Relaxed structures from a DFT study of an O vacancy in a stack of amorphous HfO2 between W(110) electrodes with 6.2 more O per nm²

They can include metastable forms and reference structures, such as a clean host or a free molecule. Learned potentials proposed many of the starting structures, and made any amorphous part.

A periodic cell (Hf52O118W80), relaxed in HSE06:
250
Lattice="10.3903 0 0 -0.9665 10.9352 0 -1.0394 0.0606 28.8357" pbc="T T T"
W 7.859 2.591 0.031
W 5.145 3.385 0.026
W 7.68 5.389 0.005
W 2.488 6.721 0.007
W 7.114 10.836 0.041
W 0.113 2.057 0.07
W 2.511 4.075 0.084
W -0.113 4.839 0.362
W 3.253 10.609 2.147
W 1.566 0.34 2.2
W 9.314 1.019 2.238
W 6.639 1.699 2.238
W 3.989 2.382 2.181
W 6.43 4.419 2.224
W 3.759 5.11 2.233
W 8.803 6.531 2.239
W 6.176 7.158 2.177
W 3.525 7.875 2.178
W 0.853 8.55 2.157
W 8.581 9.217 2.188
W 5.935 9.896 2.16
W 1.35 3.038 2.262
W 9.058 3.731 2.291
W 1.113 5.836 2.288
W 5.424 0.697 4.419
W 4.961 6.175 4.428
W 7.382 8.214 4.437
W 4.703 8.912 4.408
W 2.049 9.584 4.448
W -0.603 10.257 4.446
W 2.77 1.362 4.461
W 0.117 2.046 4.5
W 7.852 2.731 4.473
W 5.187 3.429 4.457
W 2.539 4.104 4.457
W -0.135 4.784 4.471
W 7.603 5.467 4.461
W 2.308 6.855 4.461
W -0.371 7.529 4.462
W 7.131 10.937 4.459
W 3.518 7.881 6.64
W 5.928 9.887 6.624
W 9.329 0.997 6.73
W 6.648 1.712 6.652
W 3.974 2.397 6.675
W 1.327 3.075 6.739
W 6.412 4.428 6.681
W 3.77 5.107 6.681
W 1.049 5.804 6.655
W 6.17 7.174 6.654
W 0.831 8.578 6.659
W 8.576 9.197 6.71
W 3.26 10.59 6.697
W 1.571 0.322 6.773
W 9.068 3.766 6.755
W 8.831 6.476 6.757
W 2.224 6.869 8.59
W 5.507 0.709 8.714
W 2.568 4.175 8.837
W 4.977 6.147 8.817
W 7.112 10.928 8.837
W 7.94 2.703 8.868
W 5.307 3.329 8.945
W -0.282 7.395 8.915
W 7.349 8.153 8.899
W 4.789 8.795 8.894
W -0.515 10.142 8.917
W 3.033 1.474 9.034
W 0.328 2.072 9.035
W 7.528 5.44 9.023
W 2.102 9.67 8.997
W -0.048 4.662 9.217
O 3.273 5.878 10.107
O 7.951 9.661 10.21
O 5.408 10.382 10.163
O 3.605 3.211 10.341
O 5.787 4.908 10.345
O 0.649 0.609 10.406
O 8.32 4.088 10.368
O 8.031 6.923 10.413
O 8.318 1.319 10.476
O 3.401 8.719 10.49
O 3.141 0.156 10.791
O 0.338 3.227 10.751
O 0.123 6.249 10.752
Hf 1.781 7.564 11.365
Hf 6.853 2.767 11.521
Hf 4.092 4.88 11.79
O 0.03 8.561 11.817
Hf 3.894 10.407 11.804
Hf 7.004 10.543 11.898
Hf 0.532 10.528 11.983
O 6.283 0.942 12.126
Hf 9.091 7.135 12.173
O 9.885 0.13 12.538
Hf -0.032 2.341 12.512
O 5.453 9.207 12.483
O 2.573 6.156 12.564
O 2.361 9.178 12.705
O 5.563 3.658 12.765
O 1.793 1.485 12.891
O 8.337 2.511 12.862
O 7.91 8.774 12.866
O 5.149 6.115 13.141
O 3.097 3.831 13.249
O 0.06 6.43 13.544
O 4.226 0.331 13.703
O 0.048 3.956 13.737
O 7.838 6.367 13.66
Hf 6.19 7.785 13.75
O 0.322 9.851 14.115
O 7.783 0.073 14.212
Hf 1.709 5.146 14.152
Hf 3.229 2.041 14.263
Hf 8.759 10.148 14.541
O -0.355 1.396 14.569
Hf 5.465 4.699 14.647
Hf 2.256 9.725 14.712
Hf 8.095 2.122 14.877
O 7.358 4.027 14.867
Hf 9.171 5.455 14.929
O 4.563 8.651 14.934
O 7.209 8.791 15.299
O 4.753 2.892 15.439
O 1.994 3.185 15.52
O 3.527 5.45 15.466
O 2.354 0.674 15.666
O 5.869 6.552 15.753
O 2.226 7.966 15.799
Hf 5.604 10.197 15.831
O 0.703 5.524 15.895
O -1.016 7.503 16.023
O 6.752 1.284 16.172
O 9.269 2.945 16.332
Hf 0.604 1.782 16.357
O 3.545 10.434 16.4
O -1.524 10.815 16.487
Hf 3.994 7.275 16.572
O 8.258 5.47 16.806
Hf 7.498 7.419 16.945
Hf 2.764 4.266 17.242
Hf 0.723 7.305 17.161
Hf 5.454 2.325 17.38
O 6.162 9.166 17.443
O 0.651 9.425 17.398
Hf 2.004 10.937 17.641
O 4.855 4.327 17.672
O 2.648 6.258 17.672
O 0.879 3.309 17.769
O 3.487 2.039 17.92
Hf 9.262 4.156 18.018
O 7.27 3.154 18.137
O 1.088 0.896 18.285
O 0.058 5.734 18.412
Hf -1.13 10.104 18.461
O 6.453 6.664 18.626
O 8.563 8.148 18.617
O 4.077 8.441 18.615
O 5.835 0.63 18.653
O 7.462 10.944 19.038
Hf 6.189 4.725 19.246
O 1.242 7.743 19.193
O 2.416 4.292 19.307
Hf 5.713 9.722 19.411
O -0.791 2.62 19.61
O 8.192 5.044 19.573
O 2.316 10.651 19.552
Hf 7.721 1.845 19.723
Hf 1.386 2.549 19.724
O 5.631 2.814 19.901
Hf 1.205 5.8 20.055
Hf 2.739 8.543 20.14
Hf 7.906 6.977 20.272
Hf 4.663 1.101 20.408
O -0.588 9.95 20.351
O 6.553 8.501 20.842
O 3.031 2.196 20.944
O 4.177 9.896 20.89
O 6.864 0.592 21.002
O -0.504 6.719 21.021
O 6.257 5.506 21.098
O 2.793 6.616 21.072
O 0.764 4.062 21.181
O 0.776 1.465 21.63
O 7.8 2.895 21.612
O 1.776 9.235 21.857
Hf 0.09 10.3 22.087
Hf -0.637 3.012 22.261
O 4.833 1.14 22.479
O 7.736 7 22.559
O 4.043 8.129 22.845
Hf 6.89 1.372 22.934
Hf 6.989 4.955 22.948
Hf 6.043 8.167 22.935
Hf 3.437 10.082 22.903
Hf 2.398 2.32 22.956
Hf -0.603 6.818 23.032
O 9.087 4.835 23.067
Hf 3.25 6.217 23.07
O -0.889 8.949 23.222
O 2.607 0.266 23.272
O 8.905 1.31 23.269
O 5.675 10.162 23.363
O 2.968 4.234 23.458
O 5.359 6.149 23.53
O 1.361 6.771 23.544
O 6.299 3.228 23.672
O 0.581 2.658 23.897
O 3.607 10.218 24.931
O 0.769 0.158 25.044
O 2.989 2.11 24.993
O 6.108 8.194 25.023
O 6.757 1.201 25.116
O -0.873 7.056 25.097
Hf -0.798 1.432 25.173
O 7.211 5.336 25.156
O 3.309 6.378 25.239
O 1.076 9.012 25.23
Hf -0.987 9.195 25.337
O 7.799 10.453 25.277
Hf 2.771 0.077 25.414
O 8.668 3.195 25.487
O 0.922 4.994 25.594
Hf 2.778 4.061 25.666
O 4.799 4.344 25.717
Hf 5.746 10.166 25.661
Hf 6.49 3.163 25.756
Hf 1.397 7.045 25.757
Hf 5.43 6.345 25.858
Hf -1.217 5.11 26.225
O 0.043 6.694 27.312
O 2.81 0.206 27.422
O -0.053 1.044 27.408
O 7.235 4.124 27.388
O 4.744 7.663 27.398
O -0.643 9.162 27.424
O 4.573 10.433 27.442
O 5.225 2.325 27.493
O 2.451 3.022 27.476
O 2.111 8.288 27.487
O 7 9.689 27.506
O -0.317 3.826 27.671
W 1.717 1.367 28.749
W 6.457 8.045 28.742
W 3.728 8.844 28.736
W 4.441 0.66 28.764
W 4.103 6.1 28.826
W -1.256 7.534 28.773
W 1.084 9.566 28.756
W -1.662 10.368 28.755

A periodic cell (Hf52O117W80), relaxed in HSE06:
249
Lattice="10.3903 0 0 -0.9665 10.9352 0 -1.0394 0.0606 28.8357" pbc="T T T"
W 7.864 2.608 0.015
W 5.145 3.404 0.019
W 7.681 5.413 -0.003
W 2.488 6.742 0.004
W 7.115 10.856 0.035
W 0.114 2.078 0.061
W 2.517 4.1 0.075
W -0.109 4.857 0.349
W 3.25 10.622 2.146
W 1.563 0.355 2.189
W 9.311 1.038 2.226
W 6.637 1.716 2.226
W 3.987 2.4 2.176
W 6.429 4.438 2.214
W 3.755 5.129 2.228
W 8.804 6.548 2.228
W 6.171 7.178 2.17
W 3.526 7.888 2.177
W 0.85 8.564 2.153
W 8.577 9.232 2.178
W 5.931 9.913 2.16
W 1.352 3.054 2.255
W 9.058 3.749 2.28
W 1.112 5.853 2.282
W 8.09 0.021 4.449
W 5.414 0.717 4.421
W 7.602 5.49 4.446
W 4.957 6.186 4.425
W 7.384 8.225 4.433
W 4.695 8.926 4.406
W 2.052 9.591 4.442
W -0.607 10.275 4.434
W 2.766 1.375 4.463
W 0.114 2.066 4.479
W 7.845 2.756 4.455
W 5.184 3.441 4.45
W 2.534 4.119 4.463
W -0.133 4.807 4.472
W 2.305 6.865 4.466
W -0.363 7.553 4.455
W 6.629 1.73 6.648
W 6.155 7.194 6.64
W 3.519 7.889 6.648
W 5.916 9.913 6.615
W 1.573 0.333 6.712
W 9.312 1.021 6.688
W 3.945 2.411 6.686
W 1.309 3.073 6.746
W 9.068 3.778 6.714
W 6.401 4.44 6.665
W 3.768 5.115 6.677
W 1.054 5.82 6.677
W 0.818 8.574 6.667
W 8.572 9.223 6.697
W 3.241 10.601 6.7
W 8.828 6.496 6.758
W 2.253 6.867 8.621
W 5.49 0.771 8.694
W 8.087 0.037 8.842
W 7.912 2.792 8.821
W 4.993 6.153 8.803
W 2.558 4.192 8.851
W 7.567 5.512 8.885
W 7.351 8.232 8.854
W 4.789 8.83 8.896
W -0.574 10.218 8.886
W 2.832 1.427 9.05
W 0.279 1.974 8.982
W 5.299 3.365 8.982
W -0.27 7.374 8.992
W 2.064 9.658 8.992
W -0.033 4.666 9.206
O 5.371 10.442 10.137
O 3.312 5.844 10.191
O 8.001 9.718 10.208
O 3.399 3.052 10.279
O 8.346 4.19 10.281
O 8.217 6.99 10.255
O 8.253 1.386 10.422
O 3.429 8.708 10.489
O 3.279 0.148 10.716
O 0.279 3.051 10.701
O 0.185 6.188 10.758
O 5.595 4.134 10.923
Hf 1.877 7.516 11.392
Hf 6.941 2.702 11.46
O 0.113 8.501 11.752
Hf 0.561 10.483 11.774
Hf 3.846 4.632 11.915
Hf 3.963 10.387 11.871
Hf 7.146 10.626 11.958
Hf 9.092 7.168 12.138
O -0.327 0.314 12.161
O 6.333 0.938 12.191
O 5.546 9.175 12.405
Hf 0.233 2.369 12.609
O 2.559 6.156 12.687
O 2.384 9.213 12.676
O 8.452 2.416 12.792
O 1.971 1.217 12.857
O 2.259 3.638 12.887
O 8.027 8.83 12.881
O 5.143 5.926 13.195
O 4.764 3.348 13.288
O -0.061 6.397 13.508
O 7.75 6.392 13.572
Hf 6.084 7.716 13.69
O 4.37 0.316 13.813
O -0.219 3.942 13.853
Hf 3.307 2.13 14.149
O 0.298 9.745 14.095
Hf 1.546 5.128 14.169
O 6.978 10.943 14.191
O -0.241 1.309 14.512
Hf 2.219 9.761 14.68
Hf 8.187 2.061 14.79
O 7.265 3.945 14.757
Hf 8.993 5.33 14.786
O 4.509 8.685 14.793
Hf 8.836 9.849 14.766
Hf 5.319 4.715 14.854
O 3.346 5.201 15.241
O 7.058 8.714 15.246
O 1.922 3.139 15.404
O 2.44 0.649 15.704
O 4.524 2.892 15.744
Hf 5.568 10.211 15.694
O 2.16 8.003 15.775
O 0.443 5.603 15.86
O 5.673 6.614 15.868
O 6.693 1.29 16.052
O -1.09 7.991 16.052
Hf 0.642 1.761 16.313
O 9.278 2.911 16.29
O 3.531 10.12 16.513
O 8.828 10.835 16.535
O 8.244 5.585 16.698
Hf 3.987 7.705 16.755
Hf 7.431 7.467 16.949
Hf 2.896 4.233 17.136
Hf 0.689 7.347 17.092
Hf 5.515 2.324 17.435
O 6.019 9.166 17.369
O 2.794 6.265 17.464
O 0.66 9.458 17.473
O 4.958 4.368 17.646
O 0.966 3.348 17.677
Hf 2.026 10.942 17.674
Hf 9.338 4.196 17.914
O 3.537 2.02 18.102
O 7.348 3.175 18.09
O 1.11 0.924 18.275
O 0.097 5.784 18.373
Hf -1.101 10.115 18.478
O 5.808 0.597 18.619
O 8.509 8.193 18.636
O 6.445 6.719 18.655
O 4.09 8.475 18.726
O 7.469 10.955 19.012
O 1.362 7.723 19.111
O 2.457 4.364 19.239
Hf 6.267 4.76 19.213
Hf 5.728 9.766 19.427
O -0.721 2.681 19.473
O 8.255 5.108 19.466
O 2.285 10.66 19.608
Hf 7.812 1.886 19.689
Hf 1.463 2.599 19.653
O 5.711 2.828 19.838
Hf 1.239 5.813 20.023
Hf 2.708 8.591 20.218
Hf 7.923 7.01 20.282
Hf 4.671 1.148 20.371
O -0.578 9.963 20.378
O 3.076 2.279 20.945
O 6.562 8.537 20.86
O 4.188 9.951 20.898
O 6.899 0.621 20.954
O -0.475 6.767 21.003
O 0.798 4.087 21.144
O 6.368 5.517 21.087
O 2.776 6.645 21.103
O 0.81 1.517 21.607
O 7.91 2.875 21.552
O 1.771 9.268 21.915
Hf 0.096 10.371 22.105
Hf -0.57 3.06 22.277
O 4.877 1.199 22.453
O 7.767 7.065 22.575
O 4.059 8.185 22.83
Hf 6.945 1.402 22.887
Hf 2.447 2.376 22.943
Hf 6.062 8.221 22.935
Hf 3.469 10.15 22.905
Hf 7.029 5.034 22.977
Hf -0.566 6.882 23.016
O 9.127 4.892 23.053
Hf 3.27 6.268 23.083
O -0.872 9.003 23.228
O 2.643 0.329 23.263
O 8.955 1.339 23.272
O 5.704 10.214 23.353
O 2.997 4.287 23.461
O 5.382 6.204 23.514
O 6.381 3.269 23.628
O 1.384 6.822 23.563
O 0.63 2.704 23.901
O 3.634 10.276 24.929
O 0.793 0.203 25.025
O 3.035 2.158 24.99
O 6.108 8.243 25.03
O 6.788 1.245 25.094
O -0.844 7.1 25.089
Hf -0.779 1.467 25.181
O 7.24 5.388 25.155
O 3.333 6.421 25.249
O 1.101 9.06 25.24
Hf -0.96 9.235 25.335
O 7.823 10.492 25.289
Hf 2.794 0.13 25.41
O 8.694 3.241 25.469
O 0.948 5.031 25.596
Hf 6.519 3.2 25.729
Hf 2.807 4.101 25.674
O 4.836 4.381 25.684
Hf 5.766 10.215 25.665
Hf 1.415 7.086 25.758
Hf 5.448 6.386 25.867
Hf -1.185 5.15 26.217
O 0.052 6.721 27.305
O 2.815 0.229 27.418
O -0.042 1.063 27.406
O 7.238 4.145 27.379
O 4.742 7.683 27.403
O -0.636 9.188 27.425
O 4.576 10.455 27.439
O 5.228 2.348 27.484
O 2.449 3.043 27.467
O 2.115 8.315 27.493
O 7 9.708 27.5
O -0.307 3.845 27.663
W 1.727 1.389 28.747
W 6.459 8.064 28.734
W 3.73 8.868 28.738
W 4.446 0.684 28.759
W 4.101 6.116 28.816
W -1.254 7.553 28.767
W 1.084 9.59 28.757
W -1.66 10.385 28.754

A periodic cell (Hf52O117W80, net moment 1 μB), relaxed in HSE06:
249
Lattice="10.3903 0 0 -0.9665 10.9352 0 -1.0394 0.0606 28.8357" pbc="T T T"
W 7.861 2.587 0.027
W 5.145 3.382 0.023
W 7.68 5.385 0.001
W 2.485 6.715 0.007
W 7.111 10.83 0.043
W 0.111 2.052 0.07
W 2.508 4.068 0.083
W -0.114 4.832 0.363
W 3.251 10.605 2.147
W 1.562 0.335 2.202
W 9.311 1.014 2.239
W 6.638 1.694 2.237
W 3.986 2.376 2.181
W 6.428 4.414 2.221
W 3.757 5.106 2.23
W 8.8 6.524 2.239
W 6.174 7.154 2.178
W 3.525 7.87 2.178
W 0.85 8.545 2.161
W 8.578 9.211 2.189
W 5.933 9.892 2.164
W 1.348 3.033 2.263
W 9.055 3.725 2.291
W 1.111 5.833 2.289
W 5.422 0.69 4.423
W 4.959 6.17 4.428
W 7.38 8.209 4.441
W 4.702 8.905 4.409
W 2.045 9.579 4.449
W 2.768 1.355 4.459
W 0.114 2.038 4.504
W 7.849 2.724 4.475
W 5.186 3.421 4.454
W 2.538 4.097 4.455
W -0.138 4.777 4.471
W 7.601 5.461 4.463
W 2.308 6.847 4.461
W -0.375 7.525 4.464
W -0.606 10.252 4.452
W 7.13 10.93 4.463
W 1.052 5.796 6.645
W 3.519 7.88 6.641
W 5.928 9.878 6.631
W 9.327 0.992 6.742
W 6.647 1.702 6.651
W 3.971 2.388 6.671
W 1.327 3.068 6.732
W 6.408 4.42 6.677
W 3.77 5.101 6.677
W 6.169 7.166 6.661
W 0.831 8.574 6.659
W 8.57 9.193 6.724
W 3.258 10.582 6.697
W 1.568 0.312 6.777
W 9.068 3.757 6.761
W 8.824 6.473 6.754
W 2.225 6.863 8.586
W 5.503 0.697 8.709
W 2.562 4.168 8.827
W 4.976 6.132 8.82
W 7.103 10.9 8.848
W 7.925 2.699 8.867
W 5.304 3.309 8.933
W -0.273 7.403 8.884
W 7.345 8.148 8.93
W 4.784 8.777 8.901
W -0.51 10.157 8.943
W 3.004 1.469 9.018
W 0.343 2.058 9.049
W 7.53 5.435 9.021
W 2.087 9.674 9.031
W -0.022 4.661 9.196
O 3.267 5.874 10.105
O 5.386 10.384 10.174
O 3.586 3.197 10.341
O 7.89 9.638 10.282
O 8.287 4.076 10.389
O 5.766 4.857 10.374
O 0.569 0.618 10.476
O 8.287 1.325 10.476
O 7.952 6.887 10.455
O 3.409 8.709 10.514
O 0.122 6.211 10.748
O 3.121 0.177 10.812
O 0.326 3.241 10.752
Hf 1.764 7.565 11.35
Hf 6.812 2.841 11.499
Hf 4.042 4.847 11.771
Hf 3.866 10.42 11.771
O -0.048 8.513 11.887
Hf 6.947 10.695 11.905
Hf 0.502 10.479 11.974
O 6.21 0.997 12.103
Hf 9.127 7.009 12.108
Hf -0.034 2.316 12.484
O 5.538 9.243 12.499
O 2.542 6.14 12.557
O 8.881 10.923 12.595
O 2.33 9.18 12.693
O 8.32 2.427 12.821
O 5.521 3.661 12.79
O 1.765 1.436 12.903
O 5.106 6.098 13.145
O 3.046 3.798 13.228
O 0.052 6.369 13.539
O 7.842 6.506 13.647
O 4.227 0.32 13.709
O 0.024 3.918 13.71
Hf 6.101 7.754 13.743
Hf 1.684 5.116 14.147
O 7.775 0.101 14.204
O 0.314 9.82 14.153
Hf 3.212 2.022 14.251
O -0.363 1.401 14.57
Hf 8.783 10.193 14.617
Hf 5.425 4.692 14.656
Hf 2.251 9.719 14.707
O 7.367 4.077 14.8
Hf 8.092 2.153 14.856
Hf 9.149 5.479 14.936
O 4.522 8.659 14.915
O 7.212 8.806 15.194
O 4.739 2.885 15.435
O 1.986 3.194 15.513
O 3.507 5.444 15.464
O 2.334 0.684 15.665
O 5.846 6.573 15.742
O 2.218 7.978 15.823
Hf 5.581 10.221 15.781
O 0.661 5.525 15.888
O -1.032 7.534 16.021
O 6.753 1.304 16.153
O 9.269 2.992 16.3
Hf 0.599 1.814 16.365
O 3.539 10.455 16.39
O -1.542 10.867 16.522
Hf 3.982 7.296 16.602
O 8.231 5.495 16.8
Hf 7.483 7.443 16.929
Hf 2.773 4.264 17.242
Hf 0.709 7.316 17.163
Hf 5.455 2.326 17.379
O 6.156 9.182 17.384
O 0.63 9.44 17.401
Hf 1.993 10.95 17.636
O 4.86 4.335 17.654
O 2.636 6.256 17.67
O 0.881 3.333 17.763
O 3.483 2.053 17.91
Hf 9.258 4.169 18.009
O 7.267 3.166 18.122
O 1.092 0.915 18.287
O 0.045 5.752 18.41
Hf -1.127 10.116 18.487
O 5.832 0.635 18.641
O 6.439 6.68 18.608
O 8.544 8.168 18.609
O 4.069 8.44 18.59
O 7.451 10.938 19.033
Hf 6.19 4.738 19.235
O 1.239 7.757 19.186
O 2.413 4.301 19.311
Hf 5.713 9.728 19.391
O -0.798 2.618 19.542
O 2.319 10.656 19.54
O 8.187 5.058 19.557
Hf 7.723 1.854 19.715
Hf 1.376 2.566 19.73
O 5.631 2.823 19.887
Hf 1.194 5.811 20.054
Hf 2.737 8.55 20.143
Hf 7.898 6.986 20.274
Hf 4.664 1.108 20.404
O -0.595 9.973 20.369
O 6.544 8.51 20.828
O 3.027 2.197 20.941
O 4.18 9.9 20.871
O 6.861 0.597 20.991
O -0.513 6.734 21.017
O 6.266 5.515 21.089
O 2.781 6.625 21.069
O 0.726 4.07 21.162
O 0.768 1.487 21.64
O 7.831 2.877 21.597
O 1.772 9.252 21.848
Hf 0.087 10.318 22.111
Hf -0.631 3.025 22.309
O 4.838 1.147 22.471
O 7.731 7.019 22.551
O 4.038 8.139 22.828
Hf 6.903 1.372 22.928
Hf 6.038 8.179 22.934
Hf 3.441 10.093 22.901
Hf 2.41 2.328 22.965
Hf 6.981 4.977 22.962
Hf -0.607 6.835 23.035
O 9.081 4.854 23.072
Hf 3.245 6.226 23.075
O -0.894 8.959 23.224
O 2.613 0.274 23.271
O 8.911 1.317 23.294
O 2.968 4.243 23.45
O 5.674 10.17 23.354
O 5.352 6.162 23.522
O 1.355 6.78 23.54
O 6.314 3.233 23.656
O 0.598 2.67 23.921
O 3.603 10.218 24.925
O 0.769 0.161 25.027
O 3.002 2.114 24.994
O 6.097 8.203 25.019
O 6.742 1.203 25.109
O 7.205 5.349 25.149
O -0.878 7.065 25.096
Hf -0.796 1.435 25.211
O 3.305 6.387 25.235
O 1.072 9.016 25.232
Hf -0.99 9.199 25.347
O 7.797 10.461 25.29
Hf 2.771 0.078 25.418
O 8.663 3.204 25.475
O 0.922 5 25.593
Hf 2.775 4.065 25.678
O 4.799 4.349 25.702
Hf 5.743 10.171 25.672
Hf 6.484 3.164 25.751
Hf 1.393 7.048 25.762
Hf 5.425 6.35 25.867
Hf -1.227 5.115 26.235
O 0.037 6.692 27.31
O 2.808 0.202 27.422
O -0.053 1.042 27.399
O 7.236 4.126 27.377
O 4.739 7.663 27.398
O -0.644 9.161 27.425
O 4.568 10.431 27.441
O 5.227 2.328 27.486
O 2.446 3.015 27.473
O 2.107 8.284 27.487
O 6.994 9.681 27.506
O -0.319 3.822 27.668
W 6.454 8.038 28.741
W 3.723 8.84 28.74
W 4.44 0.656 28.767
W 1.716 1.362 28.75
W 4.102 6.093 28.822
W -1.259 7.529 28.774
W 1.08 9.56 28.76
W -1.663 10.364 28.76

A periodic cell (Hf52O117W80), relaxed in HSE06:
249
Lattice="10.3903 0 0 -0.9665 10.9352 0 -1.0394 0.0606 28.8357" pbc="T T T"
W 7.86 2.585 0.032
W 5.146 3.38 0.028
W 7.682 5.384 0.007
W 2.489 6.715 0.008
W 7.115 10.83 0.042
W 0.114 2.051 0.072
W 2.512 4.069 0.085
W -0.112 4.833 0.362
W 3.254 10.603 2.148
W 1.566 0.333 2.202
W 9.315 1.012 2.24
W 6.641 1.692 2.24
W 3.989 2.375 2.183
W 6.431 4.413 2.225
W 3.759 5.104 2.234
W 8.803 6.525 2.24
W 6.177 7.152 2.179
W 3.526 7.869 2.179
W 0.853 8.544 2.159
W 8.582 9.21 2.19
W 5.936 9.889 2.163
W 1.35 3.032 2.264
W 9.059 3.724 2.293
W 1.113 5.83 2.289
W 5.425 0.689 4.422
W 4.962 6.168 4.429
W 7.382 8.207 4.44
W 4.704 8.905 4.41
W 2.77 1.354 4.463
W 0.117 2.038 4.504
W 7.852 2.723 4.475
W 5.187 3.421 4.458
W 2.539 4.097 4.459
W -0.135 4.776 4.474
W 7.604 5.46 4.463
W 2.309 6.847 4.463
W -0.371 7.522 4.464
W 2.049 9.577 4.451
W -0.603 10.25 4.45
W 7.132 10.929 4.462
W 3.518 7.874 6.643
W 5.929 9.877 6.628
W 9.329 0.989 6.736
W 6.65 1.701 6.654
W 3.974 2.388 6.676
W 1.327 3.066 6.741
W 6.412 4.419 6.68
W 3.769 5.098 6.682
W 1.05 5.796 6.657
W 6.17 7.166 6.656
W 0.832 8.572 6.661
W 8.576 9.19 6.717
W 3.26 10.582 6.699
W 1.571 0.314 6.778
W 9.069 3.757 6.757
W 8.829 6.469 6.756
W 2.226 6.861 8.595
W 5.507 0.699 8.716
W 2.566 4.163 8.837
W 4.977 6.137 8.817
W 7.938 2.696 8.868
W 5.309 3.315 8.939
W -0.276 7.391 8.908
W 7.348 8.143 8.909
W 4.788 8.784 8.897
W -0.513 10.141 8.932
W 7.114 10.915 8.852
W 3.024 1.462 9.033
W 0.33 2.056 9.049
W 7.529 5.433 9.02
W 2.099 9.664 9.008
W -0.049 4.655 9.215
O 3.276 5.859 10.099
O 7.944 9.636 10.237
O 5.409 10.371 10.163
O 3.607 3.198 10.335
O 5.786 4.89 10.344
O 0.627 0.599 10.436
O 8.321 4.082 10.365
O 8.008 6.9 10.42
O 8.332 1.322 10.465
O 3.399 8.709 10.496
O 0.119 6.247 10.745
O 3.131 0.158 10.796
O 0.343 3.227 10.751
Hf 1.757 7.569 11.369
Hf 6.846 2.763 11.519
Hf 4.092 4.875 11.788
O -0.017 8.563 11.832
Hf 3.888 10.413 11.79
Hf 6.991 10.522 11.916
Hf 0.529 10.516 12.001
O 6.279 0.939 12.118
Hf 9.08 7.112 12.157
Hf -0.038 2.336 12.508
O 5.456 9.212 12.497
O 9.868 0.067 12.567
O 2.575 6.16 12.555
O 2.342 9.185 12.699
O 5.554 3.645 12.768
O 1.779 1.478 12.899
O 8.334 2.504 12.854
O 5.157 6.102 13.134
O 3.085 3.828 13.238
O 0.063 6.426 13.53
O 4.222 0.337 13.694
O 0.048 3.956 13.721
O 7.853 6.45 13.661
Hf 6.182 7.792 13.736
Hf 1.707 5.147 14.142
O 0.329 9.848 14.134
O 7.775 0.089 14.219
Hf 3.226 2.045 14.26
O -0.36 1.408 14.565
Hf 5.46 4.705 14.65
Hf 8.767 10.161 14.555
Hf 2.265 9.731 14.715
O 7.371 4.061 14.838
Hf 8.094 2.138 14.873
Hf 9.175 5.479 14.931
O 4.547 8.67 14.938
O 7.217 8.794 15.258
O 4.751 2.898 15.438
O 1.992 3.195 15.516
O 3.524 5.456 15.459
O 2.351 0.686 15.667
O 5.866 6.557 15.759
O 2.224 7.976 15.805
Hf 5.604 10.212 15.816
O 0.694 5.533 15.885
O -1.016 7.516 16.023
O 6.753 1.301 16.172
O 9.268 2.963 16.326
Hf 0.599 1.793 16.358
O 3.547 10.463 16.4
O -1.537 10.843 16.503
Hf 3.995 7.282 16.57
O 8.257 5.483 16.804
Hf 7.496 7.431 16.934
Hf 2.768 4.27 17.24
Hf 0.724 7.315 17.161
Hf 5.454 2.329 17.383
O 6.176 9.179 17.425
O 0.647 9.436 17.399
Hf 2.001 10.948 17.64
O 4.857 4.334 17.667
O 2.647 6.262 17.667
O 0.879 3.319 17.767
O 3.485 2.05 17.922
Hf 9.262 4.166 18.016
O 7.271 3.164 18.135
O 1.09 0.907 18.288
O 0.059 5.744 18.41
Hf -1.131 10.113 18.463
O 6.455 6.675 18.622
O 8.563 8.158 18.612
O 4.083 8.448 18.605
O 5.839 0.636 18.654
O 7.461 10.949 19.044
Hf 6.19 4.736 19.242
O 1.247 7.751 19.189
O 2.418 4.299 19.305
Hf 5.718 9.727 19.403
O 2.322 10.656 19.55
O -0.79 2.628 19.607
O 8.193 5.053 19.572
Hf 7.722 1.854 19.722
Hf 1.389 2.558 19.724
O 5.631 2.822 19.895
Hf 1.207 5.808 20.053
Hf 2.746 8.549 20.136
Hf 7.91 6.988 20.266
Hf 4.667 1.106 20.408
O -0.588 9.956 20.352
O 6.556 8.508 20.839
O 3.034 2.201 20.943
O 4.184 9.899 20.887
O 6.862 0.603 21.003
O -0.501 6.728 21.019
O 6.255 5.511 21.096
O 2.796 6.622 21.07
O 0.764 4.07 21.179
O 0.779 1.471 21.63
O 7.803 2.903 21.613
O 1.78 9.241 21.852
Hf 0.092 10.304 22.088
Hf -0.633 3.017 22.262
O 4.834 1.144 22.479
O 7.737 7.004 22.557
O 4.045 8.132 22.843
Hf 6.892 1.377 22.934
Hf 6.991 4.958 22.944
Hf 6.045 8.171 22.933
Hf 3.44 10.085 22.902
Hf 2.403 2.322 22.956
Hf -0.601 6.822 23.031
O 9.09 4.84 23.067
Hf 3.252 6.219 23.069
O -0.886 8.953 23.222
O 2.609 0.268 23.272
O 8.907 1.313 23.268
O 5.678 10.166 23.361
O 2.971 4.236 23.458
O 5.361 6.152 23.529
O 1.363 6.774 23.543
O 6.301 3.232 23.672
O 0.585 2.66 23.897
O 3.61 10.22 24.929
O 0.772 0.16 25.044
O 2.993 2.111 24.993
O 6.109 8.197 25.021
O 6.758 1.203 25.116
O -0.87 7.058 25.097
Hf -0.796 1.434 25.171
O 7.213 5.337 25.157
O 3.31 6.379 25.238
O 1.079 9.013 25.232
Hf -0.984 9.197 25.338
O 7.801 10.455 25.278
Hf 2.774 0.078 25.414
O 8.67 3.196 25.486
O 0.924 4.994 25.593
Hf 2.78 4.061 25.667
O 4.801 4.345 25.717
Hf 5.747 10.167 25.661
Hf 6.492 3.165 25.755
Hf 1.398 7.045 25.756
Hf 5.432 6.345 25.856
Hf -1.214 5.11 26.225
O 0.045 6.69 27.312
O 2.812 0.202 27.423
O -0.051 1.039 27.411
O 7.236 4.12 27.39
O 4.746 7.657 27.399
O -0.641 9.157 27.425
O 4.574 10.428 27.442
O 5.226 2.322 27.494
O 2.452 3.018 27.476
O 2.112 8.283 27.488
O 7.001 9.684 27.507
O -0.315 3.822 27.672
W 1.719 1.361 28.75
W 6.458 8.04 28.743
W 3.729 8.839 28.738
W 4.443 0.654 28.765
W 4.104 6.094 28.828
W -1.254 7.529 28.774
W 1.085 9.561 28.758
W -1.661 10.363 28.757
